Relaxed structures: Pbca PdSe2(001) on C2/m Ga2O3(100)

1 cell of PdSe2(001) on 2 of Ga2O3(100), with [100] along [001]; the film is strained by +3.0% and +0.5% in the plane and −3.1% along its normal. The learned potential PET-MAD placed the film on the substrate, for up to three pairs of terminations. DFT then relaxed up to 6 Å on each side of the interface, with the rest of the substrate held and the rest of the film rigid, and the same atoms of each slab alone.

The interface (32 Ga, 48 O, 12 Pd and 24 Se atoms), relaxed in r2SCAN+rVV10:
116
Lattice="0 5.807 0 -6.0793 0 0 0 0 57.6" pbc="T T F"
O -4.562 1.219 6.577
O -1.522 1.219 6.577
O -4.56 4.522 6.595
O -1.52 4.522 6.595
Ga -3.042 5.777 6.854
Ga -0.002 5.777 6.854
Ga -4.56 2.866 7.455
Ga -1.52 2.866 7.455
O -3.04 2.854 8.517
O 0 2.854 8.517
O -3.04 5.8 8.745
O 0 5.8 8.745
Ga -4.559 5.769 9.759
Ga -1.52 5.769 9.759
Ga -3.042 2.958 10.465
Ga -0.002 2.958 10.465
O -4.561 4.153 10.6
O -1.522 4.153 10.6
O -4.561 1.573 10.67
O -1.521 1.573 10.67
O -3.04 2.749 12.489
O 0 2.749 12.489
O -3.04 0.141 12.577
O 0 0.141 12.577
Ga -4.559 1.353 12.657
Ga -1.52 1.353 12.657
Ga -3.04 4.341 13.464
Ga 0 4.341 13.464
O -4.559 4.299 14.503
O -1.52 4.299 14.503
O -4.559 1.485 14.587
O -1.52 1.485 14.587
Ga -3.04 1.442 15.626
Ga 0 1.442 15.626
Ga -4.559 4.431 16.433
Ga -1.52 4.431 16.433
O -3.04 5.643 16.513
O 0 5.643 16.513
O -3.04 3.035 16.601
O 0 3.035 16.601
O -4.559 4.206 18.43
O -1.52 4.206 18.43
O -4.559 1.599 18.518
O -1.52 1.599 18.518
Ga -3.04 2.811 18.598
Ga 0 2.811 18.598
Ga -4.559 5.799 19.406
Ga -1.52 5.799 19.406
O -3.04 5.756 20.445
O 0 5.756 20.445
O -3.04 2.943 20.528
O 0 2.943 20.528
Ga -4.559 2.9 21.567
Ga -1.52 2.9 21.567
Ga -3.04 0.081 22.375
Ga 0 0.081 22.375
O -4.559 1.293 22.455
O -1.52 1.293 22.455
O -4.559 4.492 22.543
O -1.52 4.492 22.543
O -3.038 3.082 24.443
O -0.003 3.082 24.44
O -3.037 5.667 24.366
O -0.003 5.666 24.364
Ga -4.56 4.279 24.548
Ga -1.52 4.282 24.551
Ga -3.032 1.468 25.292
Ga -0.008 1.468 25.288
O -4.561 1.431 26.294
O -1.518 1.432 26.323
O -4.564 4.398 26.487
O -1.52 4.39 26.5
Ga -6.077 4.378 27.546
Ga -3.047 4.38 27.541
Ga -4.56 1.445 28.181
Ga -1.519 1.45 28.233
O -6.065 2.722 28.404
O -3.057 2.727 28.389
O -6.074 0.197 28.458
O -3.05 0.198 28.451
Se -4.88 3.736 30.911
Se -1.842 2.108 30.972
Pd -4.146 1.487 31.64
Pd -1.087 4.353 31.644
Se -0.344 0.793 32.307
Se -3.4 5.027 32.294
Se -3.423 2.123 34.673
Se -0.381 3.713 34.666
Pd -1.122 1.469 35.356
Pd -4.161 4.374 35.352
Se -4.894 0.811 36.037
Se -1.846 5.012 36.043
Se -1.855 2.113 38.412
Se -4.898 3.716 38.421
Pd -4.168 1.469 39.104
Pd -1.125 4.372 39.105
Se -0.403 0.828 39.801
Se -3.429 5.033 39.788
Se -3.427 2.13 42.177
Se -0.393 3.726 42.165
Pd -1.122 1.469 42.864
Pd -4.161 4.374 42.86
Se -4.894 0.811 43.545
Se -1.846 5.012 43.55
Se -1.855 2.113 45.92
Se -4.898 3.716 45.928
Pd -4.168 1.469 46.611
Pd -1.125 4.372 46.613
Se -0.397 0.817 47.28
Se -3.435 5.024 47.278
Se -3.451 2.118 49.659
Se -0.416 3.721 49.66
Pd -1.134 1.44 50.279
Pd -4.178 4.393 50.276
Se -4.919 0.82 51.027
Se -1.886 5.016 51.025

The strained slab of Pbca PdSe2(001) alone (12 Pd and 24 Se atoms), relaxed in r2SCAN+rVV10:
36
Lattice="0 5.807 0 -6.0793 0 0 0 0 33.6" pbc="T T F"
Se -1.879 2.138 6.755
Se -4.919 3.714 6.755
Pd -4.163 1.495 7.502
Pd -1.124 4.358 7.501
Se -0.394 0.823 8.111
Se -3.434 5.029 8.112
Se -3.419 2.13 10.495
Se -0.377 3.721 10.488
Pd -1.117 1.476 11.175
Pd -4.156 4.382 11.171
Se -4.889 0.819 11.857
Se -1.841 5.02 11.862
Se -1.851 2.12 14.231
Se -4.893 3.723 14.24
Pd -4.164 1.477 14.923
Pd -1.12 4.379 14.925
Se -0.398 0.835 15.62
Se -3.425 5.041 15.607
Se -3.422 2.138 17.996
Se -0.388 3.733 17.984
Pd -1.117 1.476 18.683
Pd -4.156 4.382 18.679
Se -4.889 0.819 19.364
Se -1.841 5.02 19.37
Se -1.851 2.12 21.739
Se -4.893 3.723 21.747
Pd -4.164 1.477 22.431
Pd -1.12 4.379 22.432
Se -0.392 0.824 23.099
Se -3.43 5.031 23.097
Se -3.447 2.125 25.478
Se -0.411 3.728 25.48
Pd -1.129 1.448 26.098
Pd -4.173 4.4 26.095
Se -4.915 0.828 26.846
Se -1.881 5.024 26.844
